Relaxed crystal structures

HgIn2GeP4 (I-42m), relaxed in HSE06:
{"group": "I-42m", "cell": {"a": 5.815, "c": 11.356}, "sites": [["Hg", "2a", 0, 0, 0], ["Ge", "2b", 0, 0, 0.5], ["In", "4d", 0, 0.5, 0.25], ["P", "8i", 0.2672, 0.2672, 0.1185]]}

HgIn2SnP4 (I-42m), relaxed in HSE06:
{"group": "I-42m", "cell": {"a": 5.908, "c": 11.694}, "sites": [["Hg", "2a", 0, 0, 0], ["Sn", "2b", 0, 0, 0.5], ["In", "4d", 0, 0.5, 0.25], ["P", "8i", 0.2538, 0.2538, 0.1242]]}

HgAl2SnP4 (I-4), relaxed in HSE06:
{"group": "I-4", "cell": {"a": 5.657, "c": 11.323}, "sites": [["Hg", "2a", 0, 0, 0], ["Al", "2b", 0, 0, 0.5], ["Sn", "2c", 0, 0.5, 0.25], ["Al", "2d", 0, 0.5, 0.75], ["P", "8g", 0.2744, 0.253, 0.1251]]}

HgAl2SiP4 (I-42m), relaxed in HSE06:
{"group": "I-42m", "cell": {"a": 5.558, "c": 10.743}, "sites": [["Hg", "2a", 0, 0, 0], ["Si", "2b", 0, 0, 0.5], ["Al", "4d", 0, 0.5, 0.25], ["P", "8i", 0.2727, 0.2727, 0.1271]]}

HgGa2SiP4 (I-42m), relaxed in HSE06:
{"group": "I-42m", "cell": {"a": 5.548, "c": 10.774}, "sites": [["Hg", "2a", 0, 0, 0], ["Si", "2b", 0, 0, 0.5], ["Ga", "4d", 0, 0.5, 0.25], ["P", "8i", 0.2712, 0.2712, 0.1263]]}

HgGa2SiP4 (Pmn21), relaxed in HSE06:
{"group": "Pmn2_1", "cell": {"a": 7.803, "b": 6.656, "c": 6.393}, "sites": [["Ga", "4b", 0.2518, 0.3315, 0], ["Hg", "2a", 0, 0.8414, 0.004], ["Si", "2a", 0, 0.179, 0.4982], ["P", "4b", 0.2321, 0.3354, 0.3717], ["P", "2a", 0, 0.1948, 0.8518], ["P", "2a", 0, 0.8537, 0.3989]]}

HgGa2SiP4 (I-4), relaxed in HSE06:
{"group": "I-4", "cell": {"a": 5.489, "c": 11.023}, "sites": [["Hg", "2a", 0, 0, 0], ["Ga", "2b", 0, 0, 0.5], ["Si", "2c", 0, 0.5, 0.25], ["Ga", "2d", 0, 0.5, 0.75], ["P", "8g", 0.2522, 0.2723, 0.1324]]}

HgIn2SnP4 (I-4), relaxed in HSE06:
{"group": "I-4", "cell": {"a": 5.882, "c": 11.796}, "sites": [["Hg", "2a", 0, 0, 0], ["In", "2b", 0, 0, 0.5], ["Sn", "2c", 0, 0.5, 0.25], ["In", "2d", 0, 0.5, 0.75], ["P", "8g", 0.2476, 0.2537, 0.1254]]}

HgGa2GeP4 (Pmn21), relaxed in HSE06:
{"group": "Pmn2_1", "cell": {"a": 7.861, "b": 6.728, "c": 6.447}, "sites": [["Ga", "4b", 0.2515, 0.3334, 0], ["Hg", "2a", 0, 0.8398, 0.0044], ["Ge", "2a", 0, 0.1776, 0.4988], ["P", "4b", 0.2376, 0.3385, 0.369], ["P", "2a", 0, 0.1919, 0.8617], ["P", "2a", 0, 0.8448, 0.3964]]}

Hg2Ga4GeSiP8 (Pm), relaxed in HSE06:
{"group": "Pm", "cell": {"a": 6.42, "b": 7.83, "c": 6.695, "beta": 89.94}, "sites": [["Ga", "2c", 0, 0.2498, 0.332], ["Ga", "2c", 0.5001, 0.2465, 0.6674], ["Hg", "1a", 0.005, 0, 0.8427], ["Hg", "1b", 0.5033, 0.5, 0.1619], ["Si", "1a", 0.4982, 0, 0.1789], ["Ge", "1b", 0.9992, 0.5, 0.8221], ["P", "2c", 0.371, 0.2313, 0.3358], ["P", "1a", 0.8512, 0, 0.1931], ["P", "1a", 0.3982, 0, 0.8548], ["P", "2c", 0.87, 0.2615, 0.6614], ["P", "1b", 0.3627, 0.5, 0.807], ["P", "1b", 0.8971, 0.5, 0.1559]]}

HgGaAlGeP4 (P21), relaxed in HSE06:
{"group": "P2_1", "cell": {"a": 6.719, "b": 6.449, "c": 7.874, "beta": 90.08}, "sites": [["Ga", "2a", 0.3333, 0, 0.0018], ["Al", "2a", 0.3331, -0.0004, 0.499], ["Hg", "2a", 0.8394, 0.0046, 0.7473], ["Ge", "2a", 0.1773, 0.4989, 0.7522], ["P", "2a", 0.338, 0.3693, 0.9898], ["P", "2a", 0.3391, 0.3679, 0.5161], ["P", "2a", 0.1929, 0.8614, 0.7504], ["P", "2a", 0.8442, 0.3973, 0.7497]]}

Hg2Ga4GeSiP8 (P-42m), relaxed in HSE06:
{"group": "P-42m", "cell": {"a": 5.573, "c": 10.835}, "sites": [["Hg", "1a", 0, 0, 0], ["Hg", "1b", 0.5, 0.5, 0.5], ["Ge", "1c", 0, 0, 0.5], ["Si", "1d", 0.5, 0.5, 0], ["Ga", "4m", 0, 0.5, 0.2475], ["P", "4n", 0.2709, 0.2709, 0.125], ["P", "4n", 0.7656, 0.7656, 0.6303]]}

Hg2Ga4GeSiP8 (P2), relaxed in HSE06:
{"group": "P2", "cell": {"a": 5.517, "b": 10.891, "c": 5.608, "beta": 89.95}, "sites": [["Hg", "1a", 0, 0, 0], ["Si", "1d", 0.5, 0.0026, 0.5], ["Hg", "1c", 0.5, 0.2561, 0], ["Ge", "1b", 0, 0.2536, 0.5], ["Ga", "1a", 0, 0.5062, 0], ["Ga", "1d", 0.5, 0.5073, 0.5], ["Ga", "1c", 0.5, 0.7548, 0], ["Ga", "1b", 0, 0.7541, 0.5], ["P", "2e", 0.2561, 0.125, 0.2791], ["P", "2e", 0.7659, 0.3841, 0.26], ["P", "2e", 0.2493, 0.6305, 0.2422], ["P", "2e", 0.7281, 0.8772, 0.2662]]}
